Relaxed crystal structures

Sr2CdIrO6 (P21/c), relaxed in r2SCAN:
{"group": "P2_1/c", "cell": {"a": 5.718, "b": 5.848, "c": 9.912, "beta": 125.07}, "sites": [["Sr", "4e", 0.2596, 0.0471, 0.7493], ["Cd", "2a", 0, 0, 0], ["Ir", "2d", 0.5, 0, 0.5], ["O", "4e", 0.1871, 0.026, 0.2701], ["O", "4e", 0.2671, 0.6878, 0.0401], ["O", "4e", 0.3638, 0.229, 0.0472]]}
